Relaxed structures: Fd-3m C(100) on Fm-3m MgSe(100)

9 cells of C(100) on 4 of MgSe(100), with [01-1] along [011]; the film is strained by +2.1% and +2.1% in the plane and −0.5% along its normal. The learned potential PET-MAD placed the film on the substrate, for up to three pairs of terminations. DFT then relaxed up to 6 Å on each side of the interface, with the rest of the substrate held and the rest of the film rigid, and the same atoms of each slab alone.

The interface (C144H18Mg28Se28), relaxed in r2SCAN+rVV10:
218
Lattice="7.7089 0 0 0 7.7089 0 0 0 46.08" pbc="T T F"
Se 1.933 1.92 6.541
Se 5.788 1.92 6.541
Se 1.933 5.774 6.541
Se 5.788 5.774 6.541
Mg 0.005 3.851 6.754
Mg 3.86 3.851 6.754
Mg 0.005 7.705 6.754
Mg 3.86 7.705 6.754
Mg 1.928 1.928 9.278
Mg 5.783 1.928 9.278
Mg 1.928 5.783 9.278
Mg 5.783 5.783 9.278
Se 3.853 3.852 9.384
Se 7.707 3.852 9.384
Se 3.853 7.706 9.384
Se 7.707 7.706 9.384
Mg 0 0 12.072
Mg 3.854 0 12.072
Se 1.927 1.927 12.072
Se 5.782 1.927 12.072
Mg 0 3.854 12.072
Mg 3.854 3.854 12.072
Se 1.927 5.782 12.072
Se 5.782 5.782 12.072
Se 0 0 14.798
Se 3.854 0 14.798
Mg 1.927 1.927 14.798
Mg 5.782 1.927 14.798
Se 0 3.854 14.798
Se 3.854 3.854 14.798
Mg 1.927 5.782 14.798
Mg 5.782 5.782 14.798
Mg 0 0 17.523
Mg 3.854 0 17.523
Se 1.927 1.927 17.523
Se 5.782 1.927 17.523
Mg 0 3.854 17.523
Mg 3.854 3.854 17.523
Se 1.927 5.782 17.523
Se 5.782 5.782 17.523
Mg 1.927 1.931 20.128
Mg 1.927 5.777 20.102
Mg 5.782 1.89 20.207
Se 0.071 3.861 20.318
Se 3.783 3.861 20.318
Mg 5.782 5.8 20.26
Se 0.091 7.7 20.326
Se 3.763 7.7 20.326
Se 5.782 1.925 22.73
Se 5.781 5.835 22.813
Mg 4.151 3.89 23.248
Mg 7.411 3.89 23.248
Mg 7.512 0.148 23.459
Mg 4.051 0.151 23.457
Se 1.925 1.921 23.469
Se 1.926 5.291 24.081
C 1.923 6.843 25.289
C 7.071 7.045 25.39
C 4.486 7.055 25.391
C 1.925 2.277 25.454
C 4.472 3.766 25.513
C 7.085 3.77 25.514
C 4.484 2.288 25.623
C 7.071 2.292 25.622
C 1.923 3.907 25.564
C 5.778 6.845 26.132
C 0.63 6.84 26.159
C 3.218 6.838 26.157
C 3.199 1.848 26.278
C 5.778 1.844 26.28
C 0.648 1.852 26.275
C 0.637 4.199 26.328
C 3.212 4.2 26.325
C 5.777 4.191 26.255
C 0.648 0.492 27.082
C 3.194 0.487 27.083
C 5.778 0.503 27.084
C 0.624 5.564 27.108
C 3.218 5.563 27.109
C 5.778 5.556 27.071
C 0.658 3.026 27.304
C 3.189 3.027 27.301
C 5.775 3.044 27.292
C 1.921 0.46 27.997
C 4.488 0.465 27.989
C 7.066 0.466 27.992
C 1.921 5.584 28.011
C 4.497 5.583 27.998
C 7.056 5.582 28.001
C 1.924 3.016 28.139
C 4.487 3.025 28.124
C 7.064 3.025 28.121
C 4.494 1.733 28.943
C 7.058 1.735 28.944
C 4.492 4.319 28.946
C 7.059 4.317 28.947
C 1.921 6.877 28.902
C 4.495 6.878 28.896
C 7.056 6.877 28.897
C 1.921 1.729 28.954
C 1.921 4.315 28.952
C 0.636 1.74 29.817
C 3.206 1.74 29.817
C 5.776 1.74 29.817
C 0.636 4.31 29.817
C 3.206 4.31 29.817
C 5.776 4.31 29.817
C 0.636 6.88 29.817
C 3.206 6.88 29.817
C 5.776 6.88 29.817
C 0.636 0.456 30.702
C 3.206 0.456 30.702
C 5.776 0.456 30.702
C 0.636 3.025 30.702
C 3.206 3.025 30.702
C 5.776 3.025 30.702
C 0.636 5.595 30.702
C 3.206 5.595 30.702
C 5.776 5.595 30.702
C 1.921 0.456 31.588
C 4.491 0.456 31.588
C 7.061 0.456 31.588
C 1.921 3.025 31.588
C 4.491 3.025 31.588
C 7.061 3.025 31.588
C 1.921 5.595 31.588
C 4.491 5.595 31.588
C 7.061 5.595 31.588
C 1.921 1.74 32.473
C 4.491 1.74 32.473
C 7.061 1.74 32.473
C 1.921 4.31 32.473
C 4.491 4.31 32.473
C 7.061 4.31 32.473
C 1.921 6.88 32.473
C 4.491 6.88 32.473
C 7.061 6.88 32.473
C 0.636 1.74 33.359
C 3.206 1.74 33.359
C 5.776 1.74 33.359
C 0.636 4.31 33.359
C 3.206 4.31 33.359
C 5.776 4.31 33.359
C 0.636 6.88 33.359
C 3.206 6.88 33.359
C 5.776 6.88 33.359
C 0.636 0.456 34.244
C 3.206 0.456 34.244
C 5.776 0.456 34.244
C 0.636 3.025 34.244
C 3.206 3.025 34.244
C 5.776 3.025 34.244
C 0.636 5.595 34.244
C 3.206 5.595 34.244
C 5.776 5.595 34.244
C 1.921 0.455 35.125
C 4.491 0.455 35.125
C 7.061 0.455 35.125
C 1.921 3.025 35.125
C 4.491 3.025 35.125
C 7.061 3.025 35.125
C 1.921 5.595 35.125
C 4.491 5.595 35.125
C 7.061 5.595 35.125
C 1.922 1.741 36.009
C 4.492 1.741 36.009
C 7.061 1.741 36.009
C 1.922 4.31 36.009
C 4.492 4.31 36.009
C 7.061 4.31 36.009
C 1.922 6.88 36.009
C 4.492 6.88 36.009
C 7.061 6.88 36.009
C 0.637 1.738 36.888
C 3.207 1.738 36.888
C 5.777 1.738 36.888
C 0.637 4.308 36.888
C 3.207 4.308 36.888
C 5.777 4.308 36.888
C 0.637 6.877 36.888
C 3.207 6.877 36.888
C 5.777 6.877 36.888
C 0.638 0.45 37.784
C 3.208 0.45 37.784
C 5.777 0.45 37.784
C 0.638 3.019 37.784
C 3.208 3.019 37.784
C 5.777 3.019 37.784
C 0.638 5.589 37.784
C 3.208 5.589 37.784
C 5.777 5.589 37.784
C 1.923 0.604 38.614
C 4.492 0.604 38.614
C 7.062 0.604 38.614
C 1.923 3.174 38.614
C 4.492 3.174 38.614
C 7.062 3.174 38.614
C 1.923 5.743 38.614
C 4.492 5.743 38.614
C 7.062 5.743 38.614
H 1.918 1.611 38.873
H 4.488 1.611 38.873
H 7.057 1.611 38.873
H 1.918 4.181 38.873
H 4.488 4.181 38.873
H 7.057 4.181 38.873
H 1.918 6.75 38.873
H 4.488 6.75 38.873
H 7.057 6.75 38.873
H 1.927 0.185 39.62
H 4.496 0.185 39.62
H 7.066 0.185 39.62
H 1.927 2.754 39.62
H 4.496 2.754 39.62
H 7.066 2.754 39.62
H 1.927 5.324 39.62
H 4.496 5.324 39.62
H 7.066 5.324 39.62

The strained slab of Fd-3m C(100) alone (C144H18), relaxed in r2SCAN+rVV10:
162
Lattice="7.7089 0 0 0 7.7089 0 0 0 28" pbc="T T F"
C 1.919 7.149 6.896
C 4.491 7.149 6.895
C 7.06 7.151 6.889
C 1.919 2.364 7.087
C 4.485 2.364 7.085
C 7.055 2.364 7.092
C 1.915 3.743 7.078
C 4.488 3.742 7.075
C 7.055 3.742 7.071
C 0.633 6.829 7.635
C 3.206 6.831 7.635
C 5.778 6.829 7.634
C 0.635 1.88 7.749
C 3.203 1.88 7.752
C 5.768 1.881 7.751
C 0.628 4.21 7.76
C 3.203 4.21 7.759
C 5.773 4.212 7.758
C 0.633 0.534 8.564
C 3.204 0.534 8.566
C 5.774 0.533 8.565
C 0.635 5.564 8.568
C 3.204 5.564 8.566
C 5.769 5.565 8.569
C 0.633 3.048 8.799
C 3.201 3.049 8.8
C 5.771 3.05 8.8
C 1.918 0.483 9.471
C 4.489 0.484 9.472
C 7.058 0.48 9.473
C 1.92 5.586 9.479
C 4.486 5.585 9.483
C 7.057 5.585 9.478
C 1.917 3.045 9.625
C 4.486 3.042 9.624
C 7.057 3.043 9.624
C 7.056 1.75 10.435
C 1.917 1.751 10.435
C 4.486 1.75 10.436
C 1.917 4.335 10.44
C 4.487 4.331 10.441
C 7.056 4.334 10.439
C 1.917 6.888 10.376
C 4.487 6.89 10.377
C 7.056 6.886 10.377
C 0.632 1.755 11.304
C 3.202 1.755 11.304
C 5.772 1.755 11.304
C 0.632 4.324 11.304
C 3.202 4.324 11.304
C 5.772 4.324 11.304
C 0.632 6.894 11.304
C 3.202 6.894 11.304
C 5.772 6.894 11.304
C 0.632 0.47 12.189
C 3.202 0.47 12.189
C 5.772 0.47 12.189
C 0.632 3.04 12.189
C 3.202 3.04 12.189
C 5.772 3.04 12.189
C 0.632 5.609 12.189
C 3.202 5.609 12.189
C 5.772 5.609 12.189
C 1.917 0.47 13.074
C 4.487 0.47 13.074
C 7.056 0.47 13.074
C 1.917 3.04 13.074
C 4.487 3.04 13.074
C 7.056 3.04 13.074
C 1.917 5.609 13.074
C 4.487 5.609 13.074
C 7.056 5.609 13.074
C 1.917 1.755 13.96
C 4.487 1.755 13.96
C 7.056 1.755 13.96
C 1.917 4.324 13.96
C 4.487 4.324 13.96
C 7.056 4.324 13.96
C 1.917 6.894 13.96
C 4.487 6.894 13.96
C 7.056 6.894 13.96
C 0.632 1.755 14.845
C 3.202 1.755 14.845
C 5.772 1.755 14.845
C 0.632 4.324 14.845
C 3.202 4.324 14.845
C 5.772 4.324 14.845
C 0.632 6.894 14.845
C 3.202 6.894 14.845
C 5.772 6.894 14.845
C 0.632 0.47 15.731
C 3.202 0.47 15.731
C 5.772 0.47 15.731
C 0.632 3.04 15.731
C 3.202 3.04 15.731
C 5.772 3.04 15.731
C 0.632 5.609 15.731
C 3.202 5.609 15.731
C 5.772 5.609 15.731
C 1.917 0.47 16.612
C 4.487 0.47 16.612
C 7.056 0.47 16.612
C 1.917 3.039 16.612
C 4.487 3.039 16.612
C 7.056 3.039 16.612
C 1.917 5.609 16.612
C 4.487 5.609 16.612
C 7.056 5.609 16.612
C 1.918 1.755 17.496
C 4.487 1.755 17.496
C 7.057 1.755 17.496
C 1.918 4.325 17.496
C 4.487 4.325 17.496
C 7.057 4.325 17.496
C 1.918 6.894 17.496
C 4.487 6.894 17.496
C 7.057 6.894 17.496
C 0.633 1.752 18.374
C 3.203 1.752 18.374
C 5.772 1.752 18.374
C 0.633 4.322 18.374
C 3.203 4.322 18.374
C 5.772 4.322 18.374
C 0.633 6.892 18.374
C 3.203 6.892 18.374
C 5.772 6.892 18.374
C 0.634 0.464 19.27
C 3.203 0.464 19.27
C 5.773 0.464 19.27
C 0.634 3.034 19.27
C 3.203 3.034 19.27
C 5.773 3.034 19.27
C 0.634 5.604 19.27
C 3.203 5.604 19.27
C 5.773 5.604 19.27
C 1.918 0.618 20.101
C 4.488 0.618 20.101
C 7.058 0.618 20.101
C 1.918 3.188 20.101
C 4.488 3.188 20.101
C 7.058 3.188 20.101
C 1.918 5.758 20.101
C 4.488 5.758 20.101
C 7.058 5.758 20.101
H 1.914 1.625 20.359
H 4.484 1.625 20.359
H 7.053 1.625 20.359
H 1.914 4.195 20.359
H 4.484 4.195 20.359
H 7.053 4.195 20.359
H 1.914 6.765 20.359
H 4.484 6.765 20.359
H 7.053 6.765 20.359
H 1.923 0.199 21.107
H 4.492 0.199 21.107
H 7.062 0.199 21.107
H 1.923 2.769 21.107
H 4.492 2.769 21.107
H 7.062 2.769 21.107
H 1.923 5.338 21.107
H 4.492 5.338 21.107
H 7.062 5.338 21.107
